Relaxed structures: Pna21 ZnGeN2(010) on F-43m ZnSe(110)

3 cells of ZnGeN2(010) on 4 of ZnSe(110), with [100] along [001]; the film is strained by +3.8% and +2.7% in the plane and −1.8% along its normal. The learned potential PET-MAD placed the film on the substrate, for up to three pairs of terminations. DFT then relaxed up to 6 Å on each side of the interface, with the rest of the substrate held and the rest of the film rigid, and the same atoms of each slab alone.

The strained slab of Pna21 ZnGeN2(010) alone (36 Ge, 72 N and 36 Zn atoms), relaxed in r2SCAN+rVV10:
144
Lattice="0 5.6447 0 -15.9657 0 0 0 0 30.72" pbc="T T F"
N -13.607 4.974 6.607
N -8.285 4.974 6.607
N -2.963 4.974 6.607
N -11.135 3.148 6.862
N -5.813 3.148 6.862
N -0.491 3.148 6.862
Zn -15.494 4.884 6.884
Zn -10.172 4.884 6.884
Zn -4.85 4.884 6.884
Ge -12.899 3.421 7.014
Ge -7.577 3.421 7.014
Ge -2.256 3.421 7.014
Zn -12.972 0.396 8.187
Zn -7.65 0.396 8.187
Zn -2.328 0.396 8.187
N -13.768 2.263 8.165
N -8.447 2.263 8.165
N -3.125 2.263 8.165
Ge -15.662 2.246 8.265
Ge -10.34 2.246 8.265
Ge -5.018 2.246 8.265
N -10.908 0.453 8.361
N -5.586 0.453 8.361
N -0.264 0.453 8.361
N -10.893 3.265 9.779
N -5.571 3.265 9.779
N -0.249 3.265 9.779
Zn -12.983 3.176 9.893
Zn -7.662 3.176 9.893
Zn -2.34 3.176 9.893
Ge -15.64 5.072 9.854
N -13.749 5.114 9.93
Ge -10.318 5.072 9.854
N -8.427 5.114 9.93
Ge -4.996 5.072 9.854
N -3.106 5.114 9.93
N -11.092 0.249 11.339
N -5.771 0.249 11.339
N -0.449 0.249 11.339
Ge -12.984 0.281 11.419
Ge -7.662 0.281 11.419
Ge -2.34 0.281 11.419
Zn -15.645 2.181 11.421
Zn -10.323 2.181 11.421
Zn -5.002 2.181 11.421
N -13.561 2.086 11.512
N -8.239 2.086 11.512
N -2.917 2.086 11.512
N -13.56 4.907 12.903
N -8.238 4.907 12.903
N -2.916 4.907 12.903
Ge -12.984 3.104 12.991
Ge -7.662 3.104 12.991
Ge -2.341 3.104 12.991
Zn -15.647 5.003 13.002
Zn -10.325 5.003 13.002
Zn -5.003 5.003 13.002
N -11.092 3.061 13.084
N -5.77 3.061 13.084
N -0.448 3.061 13.084
N -13.752 2.284 14.483
N -8.43 2.284 14.483
N -3.108 2.284 14.483
Zn -12.989 0.34 14.565
Zn -7.667 0.34 14.565
Zn -2.345 0.34 14.565
Ge -15.644 2.24 14.575
Ge -10.322 2.24 14.575
Ge -5 2.24 14.575
N -10.899 0.437 14.663
N -5.577 0.437 14.663
N -0.255 0.437 14.663
N -10.9 3.259 16.055
N -5.578 3.259 16.055
N -0.256 3.259 16.055
Ge -15.646 5.062 16.143
Ge -10.324 5.062 16.143
Ge -5.002 5.062 16.143
Zn -12.988 3.164 16.153
Zn -7.666 3.164 16.153
Zn -2.345 3.164 16.153
N -13.753 5.107 16.236
N -8.431 5.107 16.236
N -3.11 5.107 16.236
N -11.093 0.239 17.634
N -5.771 0.239 17.634
N -0.449 0.239 17.634
Ge -12.985 0.283 17.726
Ge -7.663 0.283 17.726
Ge -2.341 0.283 17.726
Zn -15.649 2.18 17.716
Zn -10.327 2.18 17.716
Zn -5.005 2.18 17.716
N -13.561 2.086 17.814
N -8.239 2.086 17.814
N -2.917 2.086 17.814
N -13.56 4.907 19.205
N -8.238 4.907 19.205
N -2.916 4.907 19.205
Ge -12.984 3.104 19.293
Ge -7.662 3.104 19.293
Ge -2.341 3.104 19.293
Zn -15.647 5.003 19.304
Zn -10.325 5.003 19.304
Zn -5.003 5.003 19.304
N -11.092 3.061 19.386
N -5.77 3.061 19.386
N -0.448 3.061 19.386
Zn -12.982 0.351 20.815
Zn -7.66 0.351 20.815
Zn -2.339 0.351 20.815
N -13.746 2.29 20.791
N -8.424 2.29 20.791
N -3.102 2.29 20.791
N -10.892 0.437 20.95
N -5.57 0.437 20.95
N -0.248 0.437 20.95
Ge -15.637 2.247 20.867
Ge -10.316 2.247 20.867
Ge -4.994 2.247 20.867
N -10.901 3.269 22.367
N -5.579 3.269 22.367
N -0.257 3.269 22.367
Zn -12.974 3.213 22.531
Zn -7.652 3.213 22.531
Zn -2.33 3.213 22.531
Ge -15.66 5.061 22.459
Ge -10.338 5.061 22.459
Ge -5.016 5.061 22.459
N -13.768 5.08 22.565
N -8.447 5.08 22.565
N -3.125 5.08 22.565
Ge -12.896 0.597 23.695
Ge -7.574 0.597 23.695
Ge -2.252 0.597 23.695
Zn -15.493 2.047 23.837
Zn -10.171 2.047 23.837
Zn -4.849 2.047 23.837
N -11.134 0.318 23.869
N -5.812 0.318 23.869
N -0.49 0.318 23.869
N -13.613 2.14 24.113
N -8.291 2.14 24.113
N -2.969 2.14 24.113

The interface (36 Ge, 72 N, 40 Se and 76 Zn atoms), relaxed in r2SCAN+rVV10:
224
Lattice="0 5.6447 0 -15.9657 0 0 0 0 50.4" pbc="T T F"
Se -11.977 4.357 6.503
Se -7.986 4.357 6.503
Se -3.995 4.357 6.503
Se -0.003 4.357 6.503
Zn -13.975 3.236 7.135
Zn -9.983 3.236 7.135
Zn -5.992 3.236 7.135
Zn -2 3.236 7.135
Zn -11.973 5.633 8.572
Zn -7.982 5.633 8.572
Zn -3.991 5.633 8.572
Zn 0.001 5.633 8.572
Se -13.971 1.408 8.673
Se -9.979 1.408 8.673
Se -5.988 1.408 8.673
Se -1.996 1.408 8.673
Se -11.974 4.252 10.628
Se -7.982 4.252 10.628
Se -3.991 4.252 10.628
Se 0 4.252 10.628
Zn -13.969 2.833 10.671
Zn -9.977 2.833 10.671
Zn -5.986 2.833 10.671
Zn -1.994 2.833 10.671
Zn -11.974 0 12.641
Zn -7.983 0 12.641
Zn -3.991 0 12.641
Zn 0 0 12.641
Se -13.97 1.411 12.641
Se -9.979 1.411 12.641
Se -5.987 1.411 12.641
Se -1.996 1.411 12.641
Zn -13.97 2.822 14.637
Zn -9.979 2.822 14.637
Zn -5.987 2.822 14.637
Zn -1.996 2.822 14.637
Se -11.974 4.234 14.637
Se -7.983 4.234 14.637
Se -3.991 4.234 14.637
Se 0 4.234 14.637
Zn -11.974 0 16.632
Zn -7.983 0 16.632
Zn -3.991 0 16.632
Zn 0 0 16.632
Se -13.97 1.411 16.632
Se -9.979 1.411 16.632
Se -5.987 1.411 16.632
Se -1.996 1.411 16.632
Zn -13.97 2.822 18.628
Zn -9.979 2.822 18.628
Zn -5.987 2.822 18.628
Zn -1.996 2.822 18.628
Se -11.974 4.234 18.628
Se -7.983 4.234 18.628
Se -3.991 4.234 18.628
Se 0 4.234 18.628
Zn -11.98 0.083 20.533
Zn -0.029 0.019 20.612
Se -9.953 1.405 20.583
Se -2.023 1.381 20.607
Se -13.986 1.454 20.609
Se -5.967 1.378 20.654
Zn -3.998 5.544 20.711
Zn -7.938 5.615 20.652
Zn -13.987 3.058 22.442
Zn -9.975 2.919 22.463
Se -7.975 4.196 22.648
Se -0.043 4.319 22.645
Se -11.942 4.41 22.579
Zn -1.927 2.669 22.683
Se -3.982 4.004 22.654
Zn -6.04 2.668 22.751
Zn -11.907 0.637 24.084
Se -13.9 1.814 24.492
Zn -15.569 0.121 24.582
Se -6.113 0.877 24.621
Se -9.913 1.8 24.586
Zn -3.791 5.455 24.586
Se -1.925 1.285 24.655
Zn -8.41 5.571 24.664
N -9.226 4.944 26.41
N -14.771 5.035 26.371
Zn -13.851 3.262 26.523
N -3.986 4.86 26.468
Zn -8.499 3.115 26.587
Zn -3.138 3.103 26.61
N -6.569 3.318 26.707
Ge -5.788 4.958 26.651
N -1.2 3.252 26.805
N -11.877 3.357 26.768
Ge -10.981 4.896 26.759
Ge -0.479 4.855 26.945
Zn -13.867 0.325 27.937
N -11.803 0.439 27.903
Zn -3.271 0.247 28.025
Zn -8.498 0.279 28.04
N -6.466 0.423 27.999
Ge -5.896 2.22 28.044
N -1.208 0.42 28.085
Ge -11.204 2.214 28.061
Ge -0.554 2.176 28.141
N -14.632 2.222 28.156
N -9.326 2.18 28.177
N -4.009 2.164 28.176
N -11.972 2.971 29.602
N -6.658 2.984 29.596
N -1.337 2.972 29.648
Ge -13.862 3.027 29.658
Ge -8.542 3.02 29.665
Ge -3.236 3.004 29.671
N -14.441 4.838 29.707
N -9.143 4.825 29.73
N -3.819 4.804 29.746
Zn -11.222 4.9 29.688
Zn -5.9 4.919 29.661
Zn -0.567 4.882 29.739
N -14.454 2.002 31.134
N -9.135 1.998 31.139
N -3.82 1.986 31.145
Ge -13.885 0.2 31.208
Ge -8.559 0.197 31.217
Ge -3.246 0.188 31.213
Zn -11.21 2.089 31.246
Zn -5.899 2.09 31.234
N -11.992 0.157 31.316
N -6.67 0.157 31.316
N -1.348 0.157 31.316
Zn -0.572 2.08 31.267
N -14.652 5.024 32.715
N -9.33 5.024 32.715
N -4.008 5.024 32.715
Zn -13.889 3.081 32.796
Zn -8.567 3.081 32.796
Zn -3.245 3.081 32.796
Ge -11.222 4.981 32.807
Ge -5.9 4.981 32.807
Ge -0.578 4.981 32.807
N -11.799 3.178 32.894
N -6.477 3.178 32.894
N -1.155 3.178 32.894
N -11.8 0.355 34.286
N -6.478 0.355 34.286
N -1.156 0.355 34.286
Zn -13.888 0.26 34.384
Zn -8.566 0.26 34.384
Zn -3.244 0.26 34.384
Ge -11.224 2.159 34.374
Ge -5.902 2.159 34.374
Ge -0.58 2.159 34.374
N -14.653 2.203 34.467
N -9.331 2.203 34.467
N -4.009 2.203 34.467
N -11.992 2.98 35.865
N -6.67 2.98 35.865
N -1.349 2.98 35.865
Zn -11.227 4.921 35.948
Zn -5.905 4.921 35.948
Zn -0.583 4.921 35.948
Ge -13.884 3.024 35.958
Ge -8.562 3.024 35.958
Ge -3.24 3.024 35.958
N -14.461 4.827 36.045
N -9.139 4.827 36.045
N -3.817 4.827 36.045
N -14.46 2.003 37.437
N -9.138 2.003 37.437
N -3.816 2.003 37.437
Ge -13.884 0.2 37.525
Ge -8.562 0.2 37.525
Ge -3.24 0.2 37.525
Zn -11.225 2.099 37.535
Zn -5.903 2.099 37.535
Zn -0.581 2.099 37.535
N -11.992 0.157 37.618
N -6.67 0.157 37.618
N -1.348 0.157 37.618
N -14.652 5.024 39.017
N -9.33 5.024 39.017
N -4.008 5.024 39.017
Zn -13.889 3.081 39.098
Zn -8.567 3.081 39.098
Zn -3.245 3.081 39.098
Ge -11.222 4.981 39.109
Ge -5.9 4.981 39.109
Ge -0.578 4.981 39.109
N -11.799 3.178 39.196
N -6.477 3.178 39.196
N -1.155 3.178 39.196
Zn -13.877 0.28 40.635
N -11.795 0.345 40.594
Zn -8.555 0.28 40.635
N -6.473 0.345 40.594
Zn -3.233 0.28 40.635
N -1.152 0.345 40.594
Ge -11.216 2.152 40.657
Ge -5.894 2.152 40.657
Ge -0.572 2.152 40.657
N -14.644 2.212 40.76
N -9.322 2.212 40.76
N -4 2.212 40.76
N -11.981 2.955 42.178
N -6.659 2.955 42.178
N -1.337 2.955 42.178
Ge -13.868 3.013 42.281
Ge -8.546 3.013 42.281
Ge -3.224 3.013 42.281
Zn -11.213 4.847 42.334
Zn -5.891 4.847 42.334
Zn -0.569 4.847 42.334
N -14.489 4.787 42.394
N -9.167 4.787 42.394
N -3.845 4.787 42.394
Ge -13.667 0.354 43.518
Ge -8.345 0.354 43.518
Ge -3.024 0.354 43.518
Zn -11.096 1.804 43.609
Zn -5.774 1.804 43.609
Zn -0.452 1.804 43.609
N -14.498 1.956 43.681
N -9.177 1.956 43.681
N -3.855 1.956 43.681
N -11.986 0.14 43.903
N -6.664 0.14 43.903
N -1.342 0.14 43.903

The strained slab of Pna21 ZnGeN2(010) alone (36 Ge, 72 N and 36 Zn atoms), relaxed in r2SCAN+rVV10:
144
Lattice="0 5.6447 0 -15.9657 0 0 0 0 30.72" pbc="T T F"
N -14.645 5.036 6.628
N -9.323 5.036 6.628
N -4.001 5.036 6.628
N -11.839 3.225 6.862
N -6.517 3.225 6.862
N -1.195 3.225 6.862
Zn -13.768 3.356 6.907
Zn -8.446 3.356 6.907
Zn -3.124 3.356 6.907
Ge -11.01 4.83 7.003
Ge -5.689 4.83 7.003
Ge -0.367 4.83 7.003
Zn -13.874 0.332 8.186
Zn -8.552 0.332 8.186
Zn -3.23 0.332 8.186
N -11.827 0.392 8.15
N -6.505 0.392 8.15
N -1.183 0.392 8.15
Ge -11.212 2.167 8.253
Ge -5.89 2.167 8.253
Ge -0.568 2.167 8.253
N -14.647 2.217 8.361
N -9.325 2.217 8.362
N -4.003 2.217 8.362
N -11.984 2.967 9.781
N -6.662 2.967 9.781
N -1.341 2.967 9.781
Ge -13.878 3.026 9.871
Ge -8.556 3.026 9.872
Ge -3.234 3.026 9.871
N -14.458 4.83 9.937
N -9.136 4.83 9.937
N -3.814 4.83 9.937
Zn -11.22 4.898 9.884
Zn -5.898 4.898 9.884
Zn -0.576 4.898 9.884
N -14.462 1.999 11.338
N -9.14 1.999 11.338
N -3.818 1.999 11.338
Ge -13.886 0.199 11.41
Ge -8.564 0.199 11.41
Ge -3.242 0.199 11.41
Zn -11.221 2.093 11.434
Zn -5.899 2.093 11.434
Zn -0.577 2.093 11.434
N -11.992 0.161 11.509
N -6.67 0.161 11.509
N -1.348 0.161 11.509
N -14.652 5.028 12.908
N -9.33 5.028 12.908
N -4.008 5.028 12.908
Zn -13.889 3.084 12.99
Zn -8.567 3.084 12.99
Zn -3.245 3.084 12.99
Ge -11.222 4.985 13
Ge -5.9 4.985 13
Ge -0.579 4.985 13
N -11.799 3.181 13.088
N -6.477 3.181 13.088
N -1.155 3.181 13.088
N -11.8 0.358 14.479
N -6.478 0.358 14.479
N -1.156 0.358 14.479
Zn -13.888 0.264 14.578
Zn -8.566 0.264 14.578
Zn -3.244 0.264 14.578
Ge -11.224 2.162 14.568
Ge -5.902 2.162 14.568
Ge -0.58 2.162 14.568
N -14.653 2.207 14.66
N -9.332 2.207 14.66
N -4.01 2.207 14.66
N -11.993 2.983 16.058
N -6.671 2.983 16.058
N -1.349 2.983 16.058
Zn -11.227 4.925 16.141
Zn -5.905 4.925 16.141
Zn -0.583 4.925 16.141
Ge -13.884 3.027 16.151
Ge -8.563 3.027 16.151
Ge -3.241 3.027 16.151
N -14.461 4.83 16.239
N -9.139 4.83 16.239
N -3.817 4.83 16.239
N -14.46 2.006 17.63
N -9.138 2.006 17.63
N -3.816 2.006 17.63
Ge -13.884 0.203 17.718
Ge -8.562 0.203 17.718
Ge -3.241 0.203 17.718
Zn -11.225 2.103 17.728
Zn -5.903 2.103 17.728
Zn -0.581 2.103 17.728
N -11.992 0.161 17.811
N -6.67 0.161 17.811
N -1.348 0.161 17.811
N -14.652 5.028 19.21
N -9.33 5.028 19.21
N -4.008 5.028 19.21
Zn -13.889 3.084 19.292
Zn -8.567 3.084 19.292
Zn -3.245 3.084 19.292
Ge -11.222 4.985 19.302
Ge -5.9 4.985 19.302
Ge -0.579 4.985 19.302
N -11.799 3.181 19.39
N -6.477 3.181 19.39
N -1.155 3.181 19.39
Zn -13.877 0.283 20.829
N -11.796 0.348 20.788
Zn -8.555 0.283 20.829
N -6.474 0.348 20.788
Zn -3.233 0.283 20.829
N -1.152 0.348 20.788
Ge -11.216 2.156 20.85
Ge -5.894 2.156 20.85
Ge -0.572 2.156 20.85
N -14.644 2.215 20.953
N -9.322 2.215 20.953
N -4 2.215 20.953
N -11.981 2.959 22.372
N -6.659 2.959 22.372
N -1.337 2.959 22.372
Ge -13.868 3.017 22.474
Ge -8.547 3.017 22.474
Ge -3.225 3.017 22.474
Zn -11.213 4.851 22.527
Zn -5.891 4.851 22.527
Zn -0.57 4.851 22.527
N -14.489 4.79 22.587
N -9.167 4.79 22.587
N -3.845 4.79 22.587
Ge -13.668 0.357 23.711
Ge -8.346 0.357 23.711
Ge -3.024 0.357 23.711
Zn -11.096 1.808 23.802
Zn -5.774 1.808 23.802
Zn -0.452 1.808 23.802
N -14.499 1.959 23.874
N -9.177 1.959 23.874
N -3.855 1.959 23.874
N -11.986 0.143 24.097
N -6.664 0.143 24.097
N -1.342 0.143 24.097
